Relaxed crystal structures

SrCl2 (P4/nmm), relaxed in HSE06:
{"group": "P4/nmm", "origin": 2, "cell": {"a": 4.689, "c": 7.441}, "sites": [["Sr", "2c", 0.25, 0.25, 0.2388], ["Cl", "2a", 0.75, 0.25, 0], ["Cl", "2c", 0.25, 0.25, 0.6261]]}

SrBrCl (P4/nmm), relaxed in HSE06:
{"group": "P4/nmm", "origin": 2, "cell": {"a": 4.742, "c": 7.74}, "sites": [["Sr", "2c", 0.25, 0.25, 0.2293], ["Cl", "2a", 0.75, 0.25, 0], ["Br", "2c", 0.25, 0.25, 0.6301]]}
